Relaxed structures: P-3m1 MgO2H2(0001) on F-43m GaAs(110)

8 cells of MgO2H2(0001) on 3 of GaAs(110), with [1-100] along [001]; the film is strained by +4.6% and −4.0% in the plane and +0.4% along its normal. The learned potential PET-MAD placed the film on the substrate, for up to three pairs of terminations. DFT then relaxed up to 6 Å on each side of the interface, with the rest of the substrate held and the rest of the film rigid, and the same atoms of each slab alone.

The interface (36 As, 36 Ga, 64 H, 32 Mg and 64 O atoms), relaxed in r2SCAN+rVV10:
232
Lattice="0 5.6497 0 -11.9848 0 0 0 0 56" pbc="T T F"
As -7.998 1.229 6.692
As -4.003 1.229 6.692
As -0.008 1.229 6.692
Ga -9.995 2.421 7.361
Ga -6 2.421 7.361
Ga -2.005 2.421 7.361
Ga -7.991 0.015 8.845
Ga -3.996 0.015 8.845
Ga -0.001 0.015 8.845
As -9.99 4.246 8.945
As -5.995 4.246 8.945
As -2 4.246 8.945
As -7.991 1.387 10.911
As -3.996 1.387 10.911
As -0.001 1.387 10.911
Ga -9.987 2.811 10.943
Ga -5.992 2.811 10.943
Ga -1.998 2.811 10.943
Ga -7.99 0 12.925
Ga -3.995 0 12.925
Ga 0 0 12.925
As -9.987 4.237 12.925
As -5.992 4.237 12.925
As -1.997 4.237 12.925
As -7.99 1.412 14.922
As -3.995 1.412 14.922
As 0 1.412 14.922
Ga -9.987 2.825 14.922
Ga -5.992 2.825 14.922
Ga -1.997 2.825 14.922
Ga -7.99 0 16.919
Ga -3.995 0 16.919
Ga 0 0 16.919
As -9.987 4.237 16.919
As -5.992 4.237 16.919
As -1.997 4.237 16.919
As -7.99 1.412 18.917
As -3.995 1.412 18.917
As 0 1.412 18.917
Ga -9.987 2.825 18.917
Ga -5.992 2.825 18.917
Ga -1.997 2.825 18.917
Ga -7.99 0 20.914
Ga -3.995 0 20.914
Ga 0 0 20.914
As -9.987 4.237 20.914
As -5.992 4.237 20.914
As -1.997 4.237 20.914
As -7.99 1.412 22.912
As -3.995 1.412 22.912
As 0 1.412 22.912
Ga -9.987 2.825 22.912
Ga -5.992 2.825 22.912
Ga -1.997 2.825 22.912
As -9.988 4.219 24.928
As -5.993 4.218 24.929
As -1.998 4.218 24.931
Ga -7.99 5.641 24.896
Ga -3.995 5.641 24.896
Ga -0.002 5.641 24.896
As -7.991 1.42 26.905
As -3.996 1.429 26.9
As -0.001 1.429 26.9
Ga -9.986 2.849 26.987
Ga -5.996 2.849 26.988
Ga -1.998 2.854 26.996
Ga -7.99 5.247 28.495
Ga -11.98 5.255 28.483
Ga -4.003 5.255 28.482
As -9.991 4.049 29.146
As -5.991 4.048 29.147
As -2 4.071 29.149
H -10.958 2.75 31.468
H -5.066 2.748 31.469
H -2.016 2.721 31.483
H -8.011 2.773 31.455
H -9.566 5.541 31.461
H -6.454 5.539 31.462
H -3.435 5.533 31.47
H -0.613 5.531 31.47
O -11.008 2.681 32.422
O -8.01 2.693 32.409
O -5.014 2.68 32.423
O -2.018 2.666 32.439
O -9.512 5.512 32.415
O -6.509 5.511 32.416
O -3.511 5.504 32.423
O -0.527 5.503 32.423
Mg -11.008 0.828 33.444
Mg -8.011 0.833 33.427
Mg -5.014 0.828 33.446
Mg -3.516 3.64 33.449
Mg -2.019 0.821 33.477
Mg -6.512 3.65 33.453
Mg -0.521 3.64 33.45
Mg -9.51 3.651 33.451
O -9.505 1.783 34.487
O -6.518 1.783 34.488
O -3.522 1.778 34.501
O -0.514 1.778 34.501
O -11.01 4.61 34.489
O -8.011 4.616 34.483
O -5.011 4.609 34.49
O -2.019 4.6 34.502
H -9.477 1.73 35.446
H -6.54 1.728 35.447
H -11.039 4.58 35.449
H -8.015 4.603 35.444
H -3.548 1.756 35.462
H -0.477 1.75 35.461
H -2.025 4.538 35.461
H -4.986 4.577 35.45
H -10.973 2.747 36.083
H -5.044 2.744 36.083
H -2.011 2.716 36.082
H -8.007 2.763 36.084
H -9.531 5.558 36.082
H -6.495 5.555 36.082
H -3.498 5.577 36.083
H -0.547 5.572 36.083
O -11.007 2.708 37.043
O -8.011 2.708 37.043
O -5.015 2.708 37.043
O -2.018 2.708 37.043
O -9.509 5.533 37.043
O -6.513 5.533 37.043
O -3.517 5.533 37.043
O -0.52 5.533 37.043
Mg -11.007 0.842 38.08
Mg -8.011 0.842 38.08
Mg -5.014 0.842 38.08
Mg -2.018 0.842 38.08
Mg -9.509 3.667 38.08
Mg -6.513 3.667 38.08
Mg -3.516 3.667 38.08
Mg -0.52 3.667 38.08
O -9.509 1.801 39.116
O -6.513 1.801 39.116
O -3.516 1.801 39.116
O -0.52 1.801 39.116
O -11.007 4.625 39.116
O -8.011 4.625 39.116
O -5.014 4.625 39.116
O -2.018 4.625 39.116
H -9.508 1.768 40.081
H -6.512 1.768 40.081
H -3.515 1.768 40.081
H -0.519 1.768 40.081
H -11.006 4.592 40.081
H -8.01 4.592 40.081
H -5.013 4.592 40.081
H -2.017 4.592 40.081
H -11.006 2.741 40.669
H -8.01 2.741 40.669
H -5.014 2.741 40.669
H -2.017 2.741 40.669
H -9.508 5.566 40.669
H -6.512 5.566 40.669
H -3.515 5.566 40.669
H -0.519 5.566 40.669
O -11.007 2.708 41.634
O -8.011 2.708 41.634
O -5.015 2.708 41.634
O -2.018 2.708 41.634
O -9.509 5.533 41.634
O -6.513 5.533 41.634
O -3.517 5.533 41.634
O -0.52 5.533 41.634
Mg -11.007 0.842 42.671
Mg -8.011 0.842 42.671
Mg -5.014 0.842 42.671
Mg -2.018 0.842 42.671
Mg -9.509 3.667 42.671
Mg -6.513 3.667 42.671
Mg -3.516 3.667 42.671
Mg -0.52 3.667 42.671
O -9.509 1.801 43.707
O -6.513 1.801 43.707
O -3.516 1.801 43.707
O -0.52 1.801 43.707
O -11.007 4.625 43.707
O -8.011 4.625 43.707
O -5.014 4.625 43.707
O -2.018 4.625 43.707
H -9.508 1.768 44.672
H -6.512 1.768 44.672
H -3.515 1.768 44.672
H -0.519 1.768 44.672
H -11.006 4.592 44.672
H -8.01 4.592 44.672
H -5.013 4.592 44.672
H -2.017 4.592 44.672
H -11.005 2.756 45.307
H -8.009 2.756 45.307
H -5.013 2.756 45.307
H -2.017 2.756 45.307
H -9.507 5.581 45.307
H -6.511 5.581 45.307
H -3.515 5.581 45.307
H -0.519 5.581 45.307
O -11.002 2.707 46.265
O -8.005 2.707 46.265
O -5.009 2.707 46.265
O -2.013 2.707 46.265
O -9.503 5.532 46.265
O -6.507 5.532 46.265
O -3.511 5.532 46.265
O -0.515 5.532 46.265
Mg -11.003 0.844 47.309
Mg -8.007 0.844 47.309
Mg -5.011 0.844 47.309
Mg -2.014 0.844 47.309
Mg -9.505 3.668 47.309
Mg -6.509 3.668 47.309
Mg -3.513 3.668 47.309
Mg -0.516 3.668 47.309
O -9.505 1.813 48.333
O -6.509 1.813 48.333
O -3.512 1.813 48.333
O -0.516 1.813 48.333
O -11.003 4.638 48.333
O -8.007 4.638 48.333
O -5.011 4.638 48.333
O -2.014 4.638 48.333
H -9.498 1.763 49.286
H -6.502 1.763 49.286
H -3.506 1.763 49.286
H -0.509 1.763 49.286
H -10.996 4.587 49.286
H -8 4.587 49.286
H -5.004 4.587 49.286
H -2.007 4.587 49.286

The strained slab of P-3m1 MgO2H2(0001) alone (64 H, 32 Mg and 64 O atoms), relaxed in r2SCAN+rVV10:
160
Lattice="0 5.6497 0 -11.9848 0 0 0 0 32" pbc="T T F"
H -11.007 2.739 7.087
H -8.011 2.739 7.087
H -5.014 2.739 7.087
H -2.018 2.739 7.087
H -9.509 5.564 7.087
H -6.512 5.564 7.087
H -3.516 5.564 7.087
H -0.52 5.564 7.087
O -11.009 2.693 8.041
O -8.012 2.693 8.041
O -5.016 2.693 8.041
O -2.02 2.693 8.041
O -9.511 5.518 8.041
O -6.514 5.518 8.041
O -3.518 5.518 8.041
O -0.522 5.518 8.041
Mg -11.009 0.835 9.072
Mg -8.012 0.835 9.072
Mg -5.016 0.835 9.072
Mg -2.02 0.835 9.072
Mg -9.511 3.66 9.072
Mg -6.514 3.66 9.072
Mg -3.518 3.66 9.072
Mg -0.522 3.66 9.072
O -9.511 1.793 10.114
O -6.514 1.793 10.114
O -3.518 1.793 10.114
O -0.522 1.793 10.114
O -11.009 4.618 10.114
O -8.012 4.618 10.114
O -5.016 4.618 10.114
O -2.02 4.618 10.114
H -9.51 1.754 11.074
H -6.513 1.754 11.074
H -3.517 1.754 11.074
H -0.521 1.754 11.074
H -11.008 4.579 11.074
H -8.012 4.579 11.074
H -5.015 4.579 11.074
H -2.019 4.579 11.074
H -11.007 2.745 11.707
H -8.011 2.745 11.707
H -5.015 2.745 11.707
H -2.019 2.745 11.707
H -9.509 5.57 11.707
H -6.513 5.57 11.707
H -3.517 5.57 11.707
H -0.521 5.57 11.707
O -11.008 2.709 12.668
O -8.012 2.709 12.668
O -5.015 2.709 12.668
O -2.019 2.709 12.668
O -9.51 5.533 12.668
O -6.513 5.533 12.668
O -3.517 5.533 12.668
O -0.521 5.533 12.668
Mg -11.008 0.842 13.705
Mg -8.011 0.842 13.705
Mg -5.015 0.842 13.705
Mg -2.019 0.842 13.705
Mg -9.51 3.667 13.705
Mg -6.513 3.667 13.705
Mg -3.517 3.667 13.705
Mg -0.521 3.667 13.705
O -9.51 1.801 14.741
O -6.513 1.801 14.741
O -3.517 1.801 14.741
O -0.521 1.801 14.741
O -11.008 4.626 14.741
O -8.011 4.626 14.741
O -5.015 4.626 14.741
O -2.019 4.626 14.741
H -9.509 1.768 15.706
H -6.512 1.768 15.706
H -3.516 1.768 15.706
H -0.52 1.768 15.706
H -11.007 4.593 15.706
H -8.01 4.593 15.706
H -5.014 4.593 15.706
H -2.018 4.593 15.706
H -11.007 2.742 16.294
H -8.011 2.742 16.294
H -5.014 2.742 16.294
H -2.018 2.742 16.294
H -9.509 5.567 16.294
H -6.513 5.567 16.294
H -3.516 5.567 16.294
H -0.52 5.567 16.294
O -11.008 2.709 17.259
O -8.012 2.709 17.259
O -5.015 2.709 17.259
O -2.019 2.709 17.259
O -9.51 5.533 17.259
O -6.513 5.533 17.259
O -3.517 5.533 17.259
O -0.521 5.533 17.259
Mg -11.008 0.842 18.296
Mg -8.011 0.842 18.296
Mg -5.015 0.842 18.296
Mg -2.019 0.842 18.296
Mg -9.51 3.667 18.296
Mg -6.513 3.667 18.296
Mg -3.517 3.667 18.296
Mg -0.521 3.667 18.296
O -9.51 1.801 19.332
O -6.513 1.801 19.332
O -3.517 1.801 19.332
O -0.521 1.801 19.332
O -11.008 4.626 19.332
O -8.011 4.626 19.332
O -5.015 4.626 19.332
O -2.019 4.626 19.332
H -9.509 1.768 20.297
H -6.512 1.768 20.297
H -3.516 1.768 20.297
H -0.52 1.768 20.297
H -11.007 4.593 20.297
H -8.01 4.593 20.297
H -5.014 4.593 20.297
H -2.018 4.593 20.297
H -11.006 2.757 20.932
H -8.01 2.757 20.932
H -5.014 2.757 20.932
H -2.018 2.757 20.932
H -9.508 5.581 20.932
H -6.512 5.581 20.932
H -3.516 5.581 20.932
H -0.519 5.581 20.932
O -11.002 2.708 21.89
O -8.006 2.708 21.89
O -5.01 2.708 21.89
O -2.014 2.708 21.89
O -9.504 5.532 21.89
O -6.508 5.532 21.89
O -3.512 5.532 21.89
O -0.515 5.532 21.89
Mg -11.004 0.844 22.934
Mg -8.008 0.844 22.934
Mg -5.011 0.844 22.934
Mg -2.015 0.844 22.934
Mg -9.506 3.669 22.934
Mg -6.509 3.669 22.934
Mg -3.513 3.669 22.934
Mg -0.517 3.669 22.934
O -9.506 1.814 23.958
O -6.509 1.814 23.958
O -3.513 1.814 23.958
O -0.517 1.814 23.958
O -11.004 4.638 23.958
O -8.008 4.638 23.958
O -5.011 4.638 23.958
O -2.015 4.638 23.958
H -9.499 1.763 24.911
H -6.502 1.763 24.911
H -3.506 1.763 24.911
H -0.51 1.763 24.911
H -10.997 4.588 24.911
H -8.001 4.588 24.911
H -5.004 4.588 24.911
H -2.008 4.588 24.911
